Relaxed structures from a DFT study of the reaction SiH2Cl2 → SiH2Cl* + Cl* (dissociative adsorption) on bare Rh(111)

They can include metastable forms and reference structures, such as a clean host or a free molecule. Learned potentials proposed many of the starting structures, and made any amorphous part.

A slab (Cl2H2Rh64Si, net moment 0.9 μB), relaxed in r2SCAN+rVV10 with the first 32 atoms held:
69
Lattice="10.7142 0 0 -5.3571 9.2788 0 0 0 25" pbc="T T F"
Rh 0 1.546 6
Rh 2.679 1.546 6
Rh 5.357 1.546 6
Rh 8.036 1.546 6
Rh -1.339 3.866 6
Rh 1.339 3.866 6
Rh 4.018 3.866 6
Rh 6.696 3.866 6
Rh -2.679 6.186 6
Rh 0 6.186 6
Rh 2.679 6.186 6
Rh 5.357 6.186 6
Rh -4.018 8.506 6
Rh -1.339 8.506 6
Rh 1.339 8.506 6
Rh 4.018 8.506 6
Rh 1.339 0.773 8.187
Rh 4.018 0.773 8.187
Rh 6.696 0.773 8.187
Rh 9.375 0.773 8.187
Rh 0 3.093 8.187
Rh 2.679 3.093 8.187
Rh 5.357 3.093 8.187
Rh 8.036 3.093 8.187
Rh -1.339 5.413 8.187
Rh 1.339 5.413 8.187
Rh 4.018 5.413 8.187
Rh 6.696 5.413 8.187
Rh -2.679 7.732 8.187
Rh 0 7.732 8.187
Rh 2.679 7.732 8.187
Rh 5.357 7.732 8.187
Rh 10.704 0 10.335
Rh 1.333 2.316 10.336
Rh 4.023 2.318 10.34
Rh 9.368 2.316 10.345
Rh -0.007 4.636 10.336
Rh 2.677 4.638 10.333
Rh 5.363 4.633 10.335
Rh 8.03 4.63 10.335
Rh -1.338 6.964 10.331
Rh 1.34 6.964 10.341
Rh 4.015 6.967 10.335
Rh 6.696 6.959 10.334
Rh -2.674 9.278 10.332
Rh 5.37 0.007 10.381
Rh 8.026 0.004 10.36
Rh 6.695 2.309 10.36
Rh 0.032 1.535 12.522
Rh 2.658 1.545 12.482
Rh -1.333 3.899 12.522
Rh 1.347 3.87 12.49
Rh 4.006 3.884 12.482
Rh 6.691 3.901 12.493
Rh -2.681 6.186 12.492
Rh -0.012 6.169 12.482
Rh 2.688 6.167 12.482
Rh 5.36 6.188 12.493
Rh -4.019 8.503 12.492
Rh -1.368 8.489 12.488
Rh 4.046 8.484 12.493
Rh 8.03 1.543 12.64
Rh 5.313 1.567 12.579
Rh 1.335 8.457 12.579
H 9.366 2.314 13.505
Si 7.167 1.048 14.64
Cl 5.189 1.798 15.07
Cl 1.469 8.239 15.07
H 7.863 1.452 15.885

A slab (Cl2H2Rh64Si, net moment 0.9 μB), relaxed in r2SCAN+rVV10 with the first 32 atoms held:
69
Lattice="10.7142 0 0 -5.3571 9.2788 0 0 0 25" pbc="T T F"
Rh 0 1.546 6
Rh 2.679 1.546 6
Rh 5.357 1.546 6
Rh 8.036 1.546 6
Rh -1.339 3.866 6
Rh 1.339 3.866 6
Rh 4.018 3.866 6
Rh 6.696 3.866 6
Rh -2.679 6.186 6
Rh 0 6.186 6
Rh 2.679 6.186 6
Rh 5.357 6.186 6
Rh -4.018 8.506 6
Rh -1.339 8.506 6
Rh 1.339 8.506 6
Rh 4.018 8.506 6
Rh 1.339 0.773 8.187
Rh 4.018 0.773 8.187
Rh 6.696 0.773 8.187
Rh 9.375 0.773 8.187
Rh 0 3.093 8.187
Rh 2.679 3.093 8.187
Rh 5.357 3.093 8.187
Rh 8.036 3.093 8.187
Rh -1.339 5.413 8.187
Rh 1.339 5.413 8.187
Rh 4.018 5.413 8.187
Rh 6.696 5.413 8.187
Rh -2.679 7.732 8.187
Rh 0 7.732 8.187
Rh 2.679 7.732 8.187
Rh 5.357 7.732 8.187
Rh -0.001 0.006 10.335
Rh 2.679 0 10.337
Rh 5.358 0.006 10.336
Rh 1.333 2.32 10.341
Rh 4.024 2.32 10.341
Rh 0.002 4.639 10.333
Rh 2.678 4.636 10.337
Rh 5.355 4.639 10.333
Rh -1.344 6.947 10.343
Rh 6.701 6.946 10.343
Rh 1.334 6.956 10.338
Rh 4.023 6.956 10.338
Rh 8.036 0.011 10.355
Rh 6.703 2.322 10.358
Rh 9.368 2.322 10.357
Rh 8.036 4.625 10.359
Rh 0.027 1.507 12.515
Rh 2.679 1.525 12.498
Rh 5.33 1.506 12.515
Rh 1.374 3.877 12.514
Rh 3.983 3.877 12.514
Rh -2.679 6.211 12.525
Rh 0.01 6.202 12.495
Rh 2.679 6.191 12.492
Rh 5.348 6.202 12.495
Rh -4.015 8.498 12.493
Rh -1.342 8.498 12.493
Rh 1.334 8.494 12.489
Rh 4.023 8.494 12.489
Rh 8.036 1.498 12.582
Rh -1.308 3.888 12.597
Rh 6.665 3.888 12.597
H 0.007 3.142 13.523
H 5.35 3.143 13.524
Si 8.036 3.768 14.383
Cl 8.033 1.734 15.12
Cl -2.679 4.879 16.1

A slab (Cl2H2Rh64Si, net moment 1.7 μB), relaxed in r2SCAN+rVV10 with the first 32 atoms held:
69
Lattice="10.7142 0 0 -5.3571 9.2788 0 0 0 25" pbc="T T F"
Rh 0 1.546 6
Rh 2.679 1.546 6
Rh 5.357 1.546 6
Rh 8.036 1.546 6
Rh -1.339 3.866 6
Rh 1.339 3.866 6
Rh 4.018 3.866 6
Rh 6.696 3.866 6
Rh -2.679 6.186 6
Rh 0 6.186 6
Rh 2.679 6.186 6
Rh 5.357 6.186 6
Rh -4.018 8.506 6
Rh -1.339 8.506 6
Rh 1.339 8.506 6
Rh 4.018 8.506 6
Rh 1.339 0.773 8.187
Rh 4.018 0.773 8.187
Rh 6.696 0.773 8.187
Rh 9.375 0.773 8.187
Rh 0 3.093 8.187
Rh 2.679 3.093 8.187
Rh 5.357 3.093 8.187
Rh 8.036 3.093 8.187
Rh -1.339 5.413 8.187
Rh 1.339 5.413 8.187
Rh 4.018 5.413 8.187
Rh 6.696 5.413 8.187
Rh -2.679 7.732 8.187
Rh 0 7.732 8.187
Rh 2.679 7.732 8.187
Rh 5.357 7.732 8.187
Rh 0.001 0.011 10.35
Rh 2.673 0.003 10.334
Rh 5.355 0.003 10.334
Rh 8.036 0.003 10.333
Rh 6.697 2.317 10.341
Rh -2.677 4.636 10.336
Rh 0.005 4.625 10.347
Rh 2.668 4.627 10.344
Rh 5.351 4.637 10.336
Rh -4.02 6.971 10.338
Rh -1.34 6.964 10.338
Rh 4.016 6.967 10.338
Rh 1.338 2.315 10.359
Rh 4.031 2.315 10.356
Rh 9.366 2.31 10.374
Rh 1.336 6.975 10.36
Rh 2.713 1.535 12.549
Rh 5.323 1.563 12.524
Rh 8.033 1.572 12.52
Rh -1.366 3.894 12.488
Rh 4.029 3.879 12.484
Rh 6.688 3.907 12.491
Rh -2.687 6.191 12.495
Rh -0.018 6.185 12.485
Rh 2.687 6.183 12.484
Rh 5.357 6.189 12.494
Rh -4.017 8.488 12.503
Rh -1.366 8.483 12.492
Rh 1.332 8.458 12.524
Rh 4.029 8.466 12.492
Rh 1.337 3.906 12.575
Rh -0.058 1.529 12.657
H -0.549 1.486 14.172
Cl 6.664 0.759 14.379
Si 1.422 1.77 14.385
Cl 1.343 3.821 15.096
H 1.459 1.059 15.688

A slab (Cl2H2Rh64Si, net moment 0.9 μB), relaxed in r2SCAN+rVV10 with the first 32 atoms held:
69
Lattice="10.7142 0 0 -5.3571 9.2788 0 0 0 25" pbc="T T F"
Rh 0 1.546 6
Rh 2.679 1.546 6
Rh 5.357 1.546 6
Rh 8.036 1.546 6
Rh -1.339 3.866 6
Rh 1.339 3.866 6
Rh 4.018 3.866 6
Rh 6.696 3.866 6
Rh -2.679 6.186 6
Rh 0 6.186 6
Rh 2.679 6.186 6
Rh 5.357 6.186 6
Rh -4.018 8.506 6
Rh -1.339 8.506 6
Rh 1.339 8.506 6
Rh 4.018 8.506 6
Rh 1.339 0.773 8.187
Rh 4.018 0.773 8.187
Rh 6.696 0.773 8.187
Rh 9.375 0.773 8.187
Rh 0 3.093 8.187
Rh 2.679 3.093 8.187
Rh 5.357 3.093 8.187
Rh 8.036 3.093 8.187
Rh -1.339 5.413 8.187
Rh 1.339 5.413 8.187
Rh 4.018 5.413 8.187
Rh 6.696 5.413 8.187
Rh -2.679 7.732 8.187
Rh 0 7.732 8.187
Rh 2.679 7.732 8.187
Rh 5.357 7.732 8.187
Rh 0.011 0 10.335
Rh -1.332 2.315 10.336
Rh 1.346 2.316 10.345
Rh 6.692 2.318 10.34
Rh -2.677 4.638 10.333
Rh 0.007 4.635 10.336
Rh 2.684 4.63 10.335
Rh 5.352 4.633 10.335
Rh -4.015 6.967 10.335
Rh -1.34 6.964 10.34
Rh 1.338 6.964 10.331
Rh 4.019 6.959 10.334
Rh 2.674 9.278 10.332
Rh 2.688 0.004 10.361
Rh 5.344 0.008 10.381
Rh 4.019 2.31 10.36
Rh -0.031 1.535 12.522
Rh 8.056 1.545 12.482
Rh -1.347 3.87 12.491
Rh 1.334 3.899 12.522
Rh 4.022 3.901 12.493
Rh 6.708 3.884 12.482
Rh -2.688 6.167 12.482
Rh 0.011 6.169 12.482
Rh 2.681 6.186 12.492
Rh 5.354 6.188 12.493
Rh -4.046 8.484 12.493
Rh 1.369 8.489 12.488
Rh 4.019 8.504 12.492
Rh 2.684 1.543 12.642
Rh 5.401 1.567 12.578
Rh -1.336 8.457 12.578
H 1.347 2.317 13.507
Si 3.547 1.045 14.641
Cl 5.524 1.796 15.071
Cl -1.473 8.235 15.07
H 2.844 1.446 15.883

A slab (Cl2H2Rh64Si, net moment 0.8 μB), relaxed in r2SCAN+rVV10 with the first 32 atoms held:
69
Lattice="10.7142 0 0 -5.3571 9.2788 0 0 0 25" pbc="T T F"
Rh 0 1.546 6
Rh 2.679 1.546 6
Rh 5.357 1.546 6
Rh 8.036 1.546 6
Rh -1.339 3.866 6
Rh 1.339 3.866 6
Rh 4.018 3.866 6
Rh 6.696 3.866 6
Rh -2.679 6.186 6
Rh 0 6.186 6
Rh 2.679 6.186 6
Rh 5.357 6.186 6
Rh -4.018 8.506 6
Rh -1.339 8.506 6
Rh 1.339 8.506 6
Rh 4.018 8.506 6
Rh 1.339 0.773 8.187
Rh 4.018 0.773 8.187
Rh 6.696 0.773 8.187
Rh 9.375 0.773 8.187
Rh 0 3.093 8.187
Rh 2.679 3.093 8.187
Rh 5.357 3.093 8.187
Rh 8.036 3.093 8.187
Rh -1.339 5.413 8.187
Rh 1.339 5.413 8.187
Rh 4.018 5.413 8.187
Rh 6.696 5.413 8.187
Rh -2.679 7.732 8.187
Rh 0 7.732 8.187
Rh 2.679 7.732 8.187
Rh 5.357 7.732 8.187
Rh 8.026 0.001 10.349
Rh 1.349 2.314 10.336
Rh 4.023 2.308 10.346
Rh 6.692 2.311 10.349
Rh 9.372 2.318 10.333
Rh -2.679 4.644 10.337
Rh 2.681 4.641 10.333
Rh 5.359 4.639 10.332
Rh 0 4.65 10.336
Rh -4.011 6.963 10.342
Rh -1.337 6.966 10.339
Rh 1.332 6.969 10.346
Rh 4.018 6.961 10.332
Rh -5.353 9.276 10.337
Rh -2.671 9.277 10.339
Rh 5.359 0.002 10.395
Rh 0.006 1.554 12.491
Rh 2.654 1.567 12.489
Rh 8.071 1.567 12.485
Rh -1.33 3.868 12.491
Rh 1.339 3.866 12.492
Rh 4.007 3.884 12.483
Rh 6.709 3.885 12.484
Rh -2.683 6.156 12.518
Rh 0.005 6.155 12.489
Rh 2.689 6.168 12.483
Rh 5.349 6.181 12.495
Rh -4.046 8.517 12.518
Rh 4.041 8.507 12.483
Rh 5.367 1.602 12.599
Rh -1.333 8.509 12.613
Rh 1.393 8.486 12.599
H -2.676 7.734 13.507
Si -0.355 9.079 14.556
Cl 5.324 1.891 15.066
Cl 1.612 8.307 15.067
H -1.071 8.67 15.789

A slab (Cl2H2Rh64Si, net moment 0.6 μB), relaxed in r2SCAN+rVV10 with the first 32 atoms held:
69
Lattice="10.7142 0 0 -5.3571 9.2788 0 0 0 25" pbc="T T F"
Rh 0 1.546 6
Rh 2.679 1.546 6
Rh 5.357 1.546 6
Rh 8.036 1.546 6
Rh -1.339 3.866 6
Rh 1.339 3.866 6
Rh 4.018 3.866 6
Rh 6.696 3.866 6
Rh -2.679 6.186 6
Rh 0 6.186 6
Rh 2.679 6.186 6
Rh 5.357 6.186 6
Rh -4.018 8.506 6
Rh -1.339 8.506 6
Rh 1.339 8.506 6
Rh 4.018 8.506 6
Rh 1.339 0.773 8.187
Rh 4.018 0.773 8.187
Rh 6.696 0.773 8.187
Rh 9.375 0.773 8.187
Rh 0 3.093 8.187
Rh 2.679 3.093 8.187
Rh 5.357 3.093 8.187
Rh 8.036 3.093 8.187
Rh -1.339 5.413 8.187
Rh 1.339 5.413 8.187
Rh 4.018 5.413 8.187
Rh 6.696 5.413 8.187
Rh -2.679 7.732 8.187
Rh 0 7.732 8.187
Rh 2.679 7.732 8.187
Rh 5.357 7.732 8.187
Rh 0 0 10.34
Rh 2.681 0 10.338
Rh 8.032 0.001 10.339
Rh 1.342 2.319 10.339
Rh 9.372 2.319 10.339
Rh 0 4.64 10.338
Rh 2.68 4.637 10.338
Rh 5.357 4.637 10.337
Rh 8.035 4.638 10.338
Rh -4.018 6.96 10.34
Rh -1.338 6.961 10.336
Rh 1.338 6.962 10.337
Rh 4.018 6.96 10.34
Rh 5.356 0.008 10.357
Rh 4.024 2.315 10.355
Rh 6.692 2.317 10.353
Rh -0.001 1.547 12.5
Rh 2.66 1.548 12.493
Rh 8.051 1.546 12.493
Rh -1.337 3.869 12.499
Rh 1.336 3.869 12.498
Rh 4.009 3.881 12.493
Rh 6.705 3.884 12.49
Rh -2.679 6.187 12.497
Rh 0 6.182 12.497
Rh 2.678 6.187 12.498
Rh 5.356 6.189 12.5
Rh -4.023 8.504 12.499
Rh -1.35 8.492 12.5
Rh 1.348 8.492 12.494
Rh 4.019 8.505 12.5
Rh 5.357 1.551 12.583
Cl 5.452 1.726 15.081
H -0.114 8.115 15.145
H 3.075 0.07 15.161
Si -0.898 9.254 15.664
Cl -0.894 9.235 17.704
